Relaxed structures from a DFT study of interstitial O in a stack of orthorhombic Hf0.5Zr0.5O2 between TiN(111) electrodes

They can include metastable forms and reference structures, such as a clean host or a free molecule. Learned potentials proposed many of the starting structures, and made any amorphous part.

A periodic cell (Hf36N60O145Ti80Zr36, net moment 1 μB), relaxed in r2SCAN:
357
Lattice="15.1531 0 0 0 10.5307 0 -2.4378 1.1262 24.9902" pbc="T T T"
Ti 11.775 0.086 -0.002
Ti 8.75 0.154 -0.002
Ti 1.094 2.757 0.039
Ti 10.157 2.769 0.016
Ti 4.077 2.854 0.019
Ti 1.092 8.028 0.036
Ti 4.093 8.12 0.01
Ti 2.661 0.177 0.078
Ti 2.649 5.436 0.067
N 7.176 1.093 1.044
N 10.215 6.3 0.999
N 1.107 1.026 1.139
N 10.249 1.025 1.085
N 4.147 1.089 1.119
N 13.253 1.056 1.093
N 2.593 3.68 1.136
N 5.64 3.728 1.07
N 8.688 3.702 1.058
N 11.723 3.668 1.064
N 14.736 3.67 1.099
N 1.109 6.293 1.137
N 4.137 6.349 1.117
N 13.235 6.3 1.069
N 7.167 6.353 1.06
N 2.596 8.946 1.139
N 8.688 8.945 1.065
N 11.739 8.92 1.094
N 14.75 8.941 1.121
N 5.648 8.988 1.092
Ti 10.211 4.583 2.242
Ti 8.685 7.193 2.223
Ti 8.682 1.939 2.261
Ti 11.736 1.932 2.274
Ti 14.741 1.921 2.319
Ti 2.614 1.953 2.333
Ti 5.648 1.961 2.265
Ti 13.241 4.542 2.275
Ti 1.111 4.56 2.324
Ti 4.133 4.579 2.315
Ti 7.176 4.565 2.251
Ti 2.613 7.213 2.336
Ti 5.656 7.233 2.262
Ti 11.731 7.197 2.263
Ti 14.74 7.179 2.319
Ti 1.099 9.831 2.329
Ti 4.148 9.845 2.313
Ti 7.174 9.838 2.256
Ti 10.211 9.839 2.299
Ti 13.243 9.804 2.294
N 5.657 0.205 3.505
N 8.704 0.184 3.495
N 11.732 0.172 3.529
N 4.131 2.817 3.547
N 7.179 2.825 3.489
N 10.213 2.811 3.506
N 13.231 2.808 3.541
N 11.721 5.437 3.507
N 5.653 5.467 3.502
N 8.701 5.45 3.482
N 4.134 8.078 3.545
N 7.185 8.087 3.492
N 10.215 8.064 3.502
N 13.229 8.065 3.544
N 2.614 0.176 3.566
N 14.741 0.177 3.565
N 1.097 2.809 3.572
N 2.613 5.439 3.567
N 14.738 5.438 3.556
N 1.095 8.073 3.57
Ti 7.2 1.038 4.699
Ti 5.648 3.699 4.745
Ti 8.705 3.702 4.705
Ti 7.175 6.315 4.709
Ti 10.206 6.338 4.738
Ti 8.701 8.949 4.711
Ti 5.651 8.965 4.747
Ti 1.111 1.049 4.836
Ti 4.125 1.05 4.777
Ti 13.206 1.034 4.802
Ti 10.214 1.065 4.75
Ti -0.417 3.694 4.783
Ti 2.631 3.698 4.82
Ti 11.709 3.692 4.78
Ti 1.117 6.316 4.829
Ti 4.127 6.31 4.79
Ti 13.201 6.296 4.788
Ti -0.415 8.959 4.792
Ti 2.63 8.952 4.819
Ti 11.713 8.956 4.794
N 8.698 1.926 5.92
N 5.691 1.961 5.907
N 10.203 4.545 5.932
N 7.184 4.593 5.861
N 5.675 7.22 5.927
N 8.696 7.189 5.921
N 10.2 9.806 5.932
N 7.176 9.868 5.876
N -0.432 1.929 6.003
N 2.641 1.906 6.005
N 11.719 1.958 5.964
N 4.157 4.55 5.986
N 1.104 4.572 6.001
N 13.183 4.595 5.998
N -0.438 7.195 5.993
N 2.63 7.176 5.989
N 11.713 7.216 5.962
N 1.092 9.834 6.006
N 4.152 9.816 5.958
N 13.178 9.858 6.005
Ti 7.211 2.883 6.986
Ti 5.714 5.446 7.005
Ti 8.681 5.416 7.031
Ti 7.207 8.137 6.985
Ti 8.687 10.673 7.036
Ti 5.662 10.762 7.013
Ti 1.099 2.823 7.141
Ti 4.212 2.801 7.137
Ti 10.217 2.759 7.107
Ti 13.256 2.873 7.101
Ti -0.462 5.429 7.113
Ti 11.634 5.5 7.095
Ti 10.216 8.03 7.109
Ti 1.09 8.085 7.142
Ti 4.201 8.096 7.11
Ti 13.242 8.132 7.097
Ti -0.491 10.695 7.13
Ti 11.627 10.775 7.103
Ti 2.655 5.398 7.161
Ti 2.676 10.637 7.161
O 7.183 1.116 8.144
O 5.82 9.036 8.121
O 5.848 3.708 8.169
O 7.162 6.374 8.155
O 1.224 1.115 8.345
O -0.546 3.537 8.431
O 1.166 6.403 8.361
O -0.57 8.788 8.431
O 4.225 0.929 8.475
O 9.945 1.022 8.469
O 8.728 3.583 8.454
O 9.94 6.283 8.473
O 8.716 8.843 8.46
Zr 2.684 2.274 9.55
Zr 10.49 4.485 9.554
Zr 0.748 4.73 9.577
Zr 2.627 7.556 9.573
Zr 10.488 9.754 9.551
Zr 0.716 9.994 9.575
Zr 13.118 1.711 9.828
Zr 8.105 1.836 9.79
Zr 13.096 7.005 9.825
Zr 8.105 7.105 9.785
Zr 4.832 9.652 9.784
Zr 4.941 4.41 9.85
O 6.68 0.586 10.723
O 6.652 3.164 10.73
O 11.728 3.186 10.707
O 6.666 5.833 10.705
O 6.614 8.436 10.706
O 11.709 8.451 10.709
O 11.715 0.551 10.822
O 11.71 5.819 10.819
O 1.78 0.727 11.001
O 1.38 3.277 10.981
O -0.808 5.546 11.04
O 1.774 5.986 11.031
O 1.316 8.558 11.02
O 9.18 5.764 11.078
O -0.807 10.8 11.082
O 9.186 11.026 11.078
O 4.016 2.901 11.165
O 9.191 3.108 11.183
O 9.166 8.367 11.195
O 3.955 8.162 11.255
O -1.116 2.794 11.44
O 13.995 8.039 11.479
O 4.393 5.425 11.639
O 4.37 10.707 11.589
Hf 5.529 1.79 12.035
Hf 12.91 4.405 12.036
Hf 7.761 4.47 11.98
Hf 5.516 7.078 12.022
Hf 7.74 9.734 11.965
Hf 10.588 1.834 12.065
Hf 10.583 7.099 12.069
Hf 12.899 9.671 12.054
Hf 0.484 1.79 12.203
Hf 2.71 4.445 12.171
Hf 0.471 7.059 12.218
Hf 2.703 9.704 12.158
O 11.904 0.613 13.322
O 6.894 0.654 13.289
O 6.468 3.293 13.27
O 11.525 3.259 13.293
O 6.899 5.929 13.276
O 11.908 5.878 13.313
O 11.514 8.525 13.299
O 6.462 8.561 13.263
O 1.435 3.167 13.472
O 1.774 5.795 13.5
O 1.429 8.429 13.492
O 1.77 11.067 13.489
O 9.53 1.357 13.8
O 8.854 3.995 13.775
O 9.532 6.618 13.804
O 8.846 9.263 13.776
O -0.603 1.278 13.923
O 4.53 1.399 13.919
O 3.783 3.948 13.931
O -1.249 3.968 13.863
O -0.605 6.539 13.935
O 4.538 6.674 13.936
O -1.257 9.237 13.881
O 3.775 9.227 13.943
Zr 7.84 2.235 14.579
Zr 12.901 2.202 14.627
Zr 10.517 4.836 14.603
Zr 5.463 4.865 14.566
Zr 7.839 7.503 14.571
Zr 12.899 7.471 14.628
Zr 5.453 10.123 14.578
Zr 10.504 10.104 14.605
Zr 2.836 2.168 14.731
Zr 2.837 7.437 14.735
Zr 0.398 4.79 14.76
Zr 0.403 10.058 14.756
O 6.869 0.843 15.875
O 11.885 0.846 15.903
O 6.488 3.486 15.853
O 11.528 3.475 15.881
O 6.875 6.103 15.866
O 11.887 6.11 15.894
O 6.484 8.747 15.855
O 11.524 8.742 15.881
O 1.77 0.854 16.013
O 1.436 3.477 16.034
O 1.771 6.122 16.019
O 1.43 8.745 16.043
O 8.877 8.081 16.35
O -1.221 2.803 16.41
O 8.881 2.816 16.354
O 4.448 5.427 16.368
O 9.506 5.428 16.386
O -1.229 8.063 16.419
O 4.447 10.695 16.376
O 9.497 10.701 16.385
O 3.83 2.807 16.457
O -0.616 5.435 16.497
O 3.83 8.076 16.46
O -0.619 10.702 16.494
Hf 5.509 1.893 17.113
Hf 10.521 1.897 17.146
Hf 7.836 4.519 17.135
Hf 5.508 7.155 17.104
Hf 10.523 7.165 17.132
Hf 7.827 9.792 17.135
Hf 2.81 4.539 17.222
Hf 12.866 4.518 17.173
Hf 2.808 9.801 17.224
Hf 12.863 9.784 17.175
Hf 0.424 1.892 17.263
Hf 0.424 7.159 17.269
O 6.507 3.233 18.409
O 11.511 3.265 18.44
O 6.835 5.876 18.433
O 11.864 5.897 18.445
O 6.491 8.503 18.423
O 11.508 8.524 18.436
O 1.75 5.816 18.526
O 1.751 11.086 18.52
O 6.832 11.142 18.453
O 11.857 11.157 18.459
O 1.441 3.189 18.59
O 1.445 8.455 18.595
O 4.445 1.35 18.798
O 4.44 6.615 18.779
O 9.478 1.387 18.887
O -1.26 3.982 18.918
O 3.831 3.96 18.924
O 8.84 3.995 18.929
O 9.479 6.635 18.869
O 3.828 9.232 18.934
O -1.26 9.25 18.918
O 8.839 9.265 18.895
O -0.619 1.349 19.008
O -0.618 6.615 19.014
Zr 7.837 2.224 19.746
Zr 12.869 2.244 19.726
Zr 5.455 4.869 19.67
Zr 10.483 4.892 19.698
Zr 7.841 7.476 19.707
Zr 12.864 7.512 19.721
Zr 5.442 10.146 19.692
Zr 10.469 10.149 19.711
Zr 2.88 2.164 19.777
Zr 0.383 4.813 19.793
Zr 2.894 7.428 19.78
Zr 0.387 10.078 19.788
O 1.699 0.953 21.039
O 6.432 3.549 21
O 11.413 3.544 21.061
O 4.199 5.779 21.112
O 1.706 6.217 21.054
O 6.766 6.152 21.099
O 11.881 6.175 21.064
O 6.425 8.789 21.066
O 11.441 8.818 21.056
O 4.182 11.041 21.133
O 6.736 11.43 21.107
O 11.902 11.445 21.091
O 1.408 3.593 21.242
O 1.399 8.855 21.242
O 8.921 8.204 21.335
O -1.263 2.975 21.411
O 3.869 3.093 21.427
O 9.401 5.623 21.379
O -1.255 8.238 21.409
O 3.862 8.342 21.434
O 9.416 10.914 21.366
O 8.845 2.928 21.478
O -0.717 5.523 21.488
O -0.703 10.789 21.488
Hf 7.892 9.804 22.123
Hf 0.283 1.939 22.178
Hf 5.331 2.002 22.218
Hf 7.875 4.619 22.169
Hf 2.848 4.741 22.23
Hf 0.274 7.19 22.19
Hf 5.349 7.232 22.215
Hf 2.829 9.97 22.221
Hf 10.487 2.013 22.267
Hf 12.791 4.641 22.276
Hf 10.469 7.263 22.275
Hf 12.815 9.89 22.258
O 12.204 3.04 23.625
O 4.609 5.694 23.609
O 11.08 5.654 23.587
O 12.224 8.312 23.622
O 10.972 10.951 23.625
O 4.742 11.069 23.644
O 6.351 3.061 23.659
O 1.631 5.757 23.665
O 1.625 11.037 23.651
O 7.771 11.005 23.767
O 0.201 3.059 23.851
O 0.213 8.337 23.852
Ti 10.782 3.932 24.917
Ti 4.731 4.021 24.916
Ti 9.313 6.51 24.914
Ti 6.196 6.584 24.926
Ti 12.34 6.573 24.949
Ti 10.84 9.206 24.932
Ti 4.681 9.292 24.915
Ti 3.211 1.307 24.975
Ti 12.323 1.3 24.962
Ti 3.226 6.605 24.96
Ti 7.796 9.219 24.985

A periodic cell (Hf36N60O145Ti80Zr36, net moment 2 μB), relaxed in r2SCAN:
357
Lattice="15.1531 0 0 0 10.5307 0 -2.4378 1.1262 24.9902" pbc="T T T"
Ti 8.754 0.127 -0.001
Ti 11.783 0.059 -0.002
Ti 1.107 2.731 0.04
Ti 10.163 2.74 0.014
Ti 4.093 2.824 0.022
Ti 1.103 8.002 0.04
Ti 4.107 8.091 0.017
Ti 2.675 0.145 0.078
Ti 2.666 5.406 0.07
N 7.189 1.061 1.049
N 10.223 6.271 0.994
N 1.122 0.996 1.139
N 10.257 0.996 1.086
N 13.263 1.024 1.091
N 4.159 1.056 1.125
N 2.608 3.649 1.14
N 11.731 3.637 1.061
N 14.748 3.64 1.093
N 5.651 3.697 1.075
N 8.697 3.671 1.06
N 1.124 6.266 1.135
N 4.151 6.317 1.123
N 7.18 6.323 1.065
N 13.245 6.271 1.066
N 2.611 8.915 1.147
N 8.699 8.916 1.066
N 11.749 8.891 1.091
N 14.762 8.914 1.121
N 5.66 8.959 1.097
Ti 10.222 4.556 2.236
Ti 8.7 7.163 2.227
Ti 2.631 1.919 2.336
Ti 5.663 1.927 2.267
Ti 8.692 1.906 2.269
Ti 11.747 1.899 2.274
Ti 14.752 1.889 2.318
Ti 1.121 4.528 2.32
Ti 4.148 4.547 2.327
Ti 7.188 4.529 2.255
Ti 13.253 4.51 2.267
Ti 2.63 7.18 2.34
Ti 5.666 7.199 2.263
Ti 11.735 7.165 2.256
Ti 14.757 7.152 2.316
Ti 1.112 9.798 2.331
Ti 4.162 9.815 2.325
Ti 7.188 9.803 2.266
Ti 10.223 9.81 2.299
Ti 13.255 9.767 2.297
N 5.67 0.171 3.518
N 7.19 2.789 3.498
N 10.222 2.773 3.505
N 13.242 2.768 3.535
N 5.668 5.43 3.513
N 8.711 5.417 3.481
N 11.727 5.4 3.493
N 14.756 5.4 3.543
N 10.223 8.037 3.502
N 13.235 8.034 3.544
N 7.197 8.053 3.499
N 8.714 10.685 3.505
N 11.74 10.669 3.533
N 1.121 2.769 3.569
N 4.149 2.781 3.554
N 2.632 5.408 3.571
N 1.11 8.039 3.574
N 4.147 8.044 3.553
N 2.63 10.67 3.574
N 14.755 10.67 3.565
Ti 7.202 1.002 4.713
Ti 8.72 3.666 4.715
Ti 7.191 6.286 4.699
Ti 10.219 6.303 4.743
Ti 13.213 6.257 4.742
Ti 8.711 8.924 4.725
Ti 1.125 1.008 4.837
Ti 4.144 1.027 4.791
Ti 10.224 1.033 4.767
Ti 13.221 0.981 4.795
Ti -0.396 3.641 4.765
Ti 5.664 3.643 4.755
Ti 2.644 3.673 4.829
Ti 11.721 3.654 4.759
Ti 1.144 6.265 4.824
Ti 4.149 6.277 4.809
Ti -0.411 8.925 4.81
Ti 2.641 8.918 4.828
Ti 5.671 8.923 4.76
Ti 11.717 8.917 4.79
N 5.713 1.915 5.94
N 8.717 1.899 5.931
N 10.216 4.501 5.928
N 13.203 4.546 5.947
N 7.207 4.552 5.871
N 5.682 7.18 5.937
N 8.706 7.159 5.92
N 7.197 9.842 5.908
N 10.212 9.792 5.941
N -0.411 1.887 5.994
N 2.657 1.866 6.019
N 11.728 1.913 5.963
N 1.131 4.527 5.998
N 4.176 4.511 5.994
N 2.638 7.133 5.999
N -0.417 7.153 5.959
N 11.711 7.174 5.961
N 1.101 9.793 6.004
N 4.169 9.786 5.966
N 13.191 9.814 6.028
Ti 7.236 2.842 7.011
Ti -0.449 5.396 7.044
Ti 5.755 5.401 7.004
Ti 8.707 5.389 7.027
Ti 7.2 8.094 6.987
Ti 5.666 10.705 7.024
Ti 10.244 2.747 7.131
Ti 1.113 2.786 7.13
Ti 4.23 2.769 7.148
Ti 13.269 2.818 7.062
Ti 11.664 5.425 7.064
Ti 10.203 8.036 7.113
Ti 13.22 8.036 7.078
Ti 4.199 8.057 7.135
Ti -0.45 10.68 7.126
Ti 8.709 10.67 7.056
Ti 11.657 10.733 7.122
Ti 2.683 5.355 7.197
Ti 1.088 8.046 7.159
Ti 2.676 10.567 7.19
O 5.829 8.983 8.142
O 5.864 3.656 8.203
O 13.255 6.188 8.227
O 7.202 6.333 8.166
O 1.221 1.109 8.349
O -0.597 3.574 8.432
O 8.712 3.633 8.43
O 10.037 6.25 8.43
O 1.082 6.345 8.379
O 4.249 0.917 8.484
O 9.921 1.046 8.495
O -0.62 8.661 8.539
O 8.701 8.818 8.456
Zr 2.704 2.25 9.536
Zr 10.375 4.499 9.618
Zr 0.747 4.698 9.604
Zr 2.615 7.535 9.572
Zr 10.438 9.821 9.581
Zr 0.694 9.999 9.579
Zr 8.071 1.877 9.723
Zr 13.103 1.772 9.815
Zr 4.929 4.467 9.816
Zr 8.066 7.17 9.79
Zr 4.817 9.665 9.777
Zr 13.105 7.343 9.878
O 6.649 0.621 10.62
O 6.647 3.201 10.736
O 11.743 3.291 10.692
O 6.643 5.878 10.708
O 11.732 5.934 10.745
O 6.601 8.471 10.715
O 11.691 0.657 10.846
O 11.698 8.598 10.806
O 1.755 0.733 11.002
O 1.427 3.284 10.969
O -0.797 5.666 11.02
O 1.778 5.978 11.04
O 1.3 8.553 11.009
O 9.157 0.558 11.105
O 4.016 2.94 11.137
O 9.203 3.188 11.1
O 9.164 5.819 11.061
O -0.832 10.87 11.081
O 9.161 8.421 11.188
O 3.929 8.181 11.265
O -1.079 2.896 11.384
O 13.986 8.144 11.6
O 4.362 10.731 11.584
O 4.402 5.435 11.66
Hf 7.729 9.785 11.948
Hf 5.522 1.825 12.001
Hf 7.729 4.511 11.973
Hf 12.921 4.5 11.991
Hf 5.493 7.112 12.031
Hf 10.55 1.909 12.063
Hf 10.583 7.152 12.063
Hf 12.886 9.797 12.136
Hf 0.469 1.827 12.192
Hf 2.72 4.469 12.185
Hf 0.473 7.071 12.224
Hf 2.686 9.726 12.152
O 6.881 0.699 13.246
O 11.869 0.685 13.347
O 6.45 3.332 13.263
O 11.524 3.322 13.272
O 11.9 5.93 13.282
O 6.887 5.965 13.276
O 6.446 8.602 13.26
O 11.493 8.576 13.33
O 1.422 3.202 13.467
O 1.768 5.832 13.505
O 1.405 8.476 13.495
O 1.761 11.11 13.486
O 8.855 4.019 13.732
O 9.51 1.401 13.8
O -1.254 4.017 13.836
O 9.519 6.653 13.784
O 8.824 9.306 13.769
O -0.634 1.313 13.886
O 4.522 1.435 13.903
O 3.768 3.978 13.948
O -0.611 6.581 13.946
O 4.523 6.709 13.945
O 3.757 9.26 13.942
O -1.299 9.312 13.961
Zr 7.821 2.272 14.571
Zr 12.882 2.258 14.618
Zr 5.453 4.9 14.568
Zr 10.509 4.878 14.581
Zr 7.825 7.541 14.564
Zr 12.891 7.518 14.634
Zr 10.479 10.14 14.617
Zr 5.44 10.159 14.561
Zr 2.828 2.195 14.728
Zr 2.817 7.474 14.739
Zr 0.384 4.819 14.764
Zr 0.405 10.104 14.765
O 6.854 0.873 15.855
O 11.873 0.888 15.907
O 6.48 3.52 15.851
O 11.517 3.516 15.87
O 6.864 6.136 15.862
O 11.873 6.144 15.878
O 6.468 8.779 15.85
O 11.507 8.78 15.897
O 1.756 0.889 16.013
O 1.429 3.508 16.034
O 1.76 6.154 16.024
O 1.418 8.779 16.047
O 8.872 2.847 16.341
O 8.868 8.113 16.338
O -1.223 2.84 16.389
O 4.44 5.451 16.37
O 9.492 5.46 16.365
O -1.247 8.083 16.442
O 4.433 10.723 16.363
O 9.479 10.733 16.389
O 3.822 2.83 16.457
O -0.627 5.463 16.498
O 3.816 8.102 16.462
O -0.627 10.739 16.498
Hf 5.498 1.917 17.111
Hf 10.507 1.927 17.146
Hf 7.832 4.548 17.133
Hf 5.495 7.179 17.103
Hf 10.513 7.194 17.128
Hf 7.812 9.814 17.133
Hf 12.856 4.547 17.169
Hf 2.803 4.564 17.224
Hf 2.804 9.828 17.23
Hf 12.855 9.816 17.175
Hf 0.411 1.923 17.268
Hf 0.412 7.184 17.278
O 6.501 3.252 18.407
O 11.505 3.29 18.433
O 6.825 5.896 18.431
O 11.855 5.922 18.435
O 6.483 8.523 18.419
O 11.497 8.548 18.442
O 6.821 11.163 18.444
O 1.74 5.834 18.53
O 1.741 11.107 18.52
O 11.847 11.181 18.459
O 1.436 3.209 18.592
O 1.439 8.475 18.598
O 4.434 1.363 18.792
O 4.431 6.632 18.779
O 9.47 1.406 18.889
O -1.266 3.998 18.907
O 3.825 3.976 18.924
O 8.836 4.013 18.922
O 9.468 6.65 18.859
O 3.822 9.249 18.934
O -1.269 9.274 18.921
O 8.829 9.284 18.89
O -0.627 1.37 19.012
O -0.624 6.632 19.023
Zr 7.83 2.243 19.747
Zr 12.857 2.261 19.724
Zr 5.45 4.882 19.671
Zr 10.48 4.911 19.695
Zr 7.833 7.491 19.703
Zr 12.855 7.534 19.721
Zr 5.439 10.161 19.691
Zr 10.464 10.162 19.711
Zr 2.872 2.179 19.778
Zr 0.376 4.824 19.797
Zr 2.885 7.441 19.784
Zr 0.381 10.091 19.791
O 1.696 0.961 21.043
O 6.428 3.561 21.003
O 11.409 3.554 21.056
O 4.196 5.788 21.113
O 1.703 6.224 21.058
O 6.766 6.162 21.096
O 11.879 6.185 21.056
O 6.421 8.796 21.061
O 11.437 8.831 21.059
O 4.177 11.048 21.131
O 6.733 11.438 21.104
O 11.899 11.456 21.087
O 1.407 3.599 21.239
O 1.398 8.862 21.241
O 8.921 8.211 21.328
O -1.264 2.987 21.405
O 3.869 3.098 21.422
O 9.4 5.631 21.374
O -1.258 8.249 21.409
O 3.863 8.347 21.432
O 9.414 10.921 21.369
O 8.844 2.937 21.477
O -0.723 5.528 21.491
O -0.71 10.796 21.491
Hf 7.89 9.806 22.118
Hf 0.274 1.946 22.171
Hf 5.323 2.002 22.223
Hf 7.876 4.63 22.17
Hf 2.851 4.743 22.235
Hf 0.267 7.197 22.184
Hf 5.347 7.233 22.22
Hf 2.832 9.972 22.224
Hf 10.486 2.017 22.269
Hf 12.783 4.648 22.281
Hf 10.468 7.266 22.279
Hf 12.804 9.901 22.268
O 12.206 3.025 23.617
O 11.093 5.64 23.577
O 4.614 5.667 23.606
O 12.231 8.297 23.621
O 10.995 10.931 23.615
O 4.749 11.045 23.641
O 6.359 3.038 23.664
O 1.638 5.736 23.671
O 1.637 11.012 23.66
O 7.779 10.988 23.771
O 0.215 3.036 23.856
O 0.228 8.313 23.858
Ti 10.791 3.906 24.916
Ti 4.738 3.991 24.916
Ti 9.321 6.48 24.908
Ti 12.354 6.545 24.948
Ti 6.201 6.555 24.922
Ti 10.849 9.178 24.933
Ti 4.692 9.262 24.915
Ti 3.222 1.28 24.984
Ti 12.337 1.272 24.965
Ti 3.236 6.575 24.966
Ti 7.805 9.19 24.981
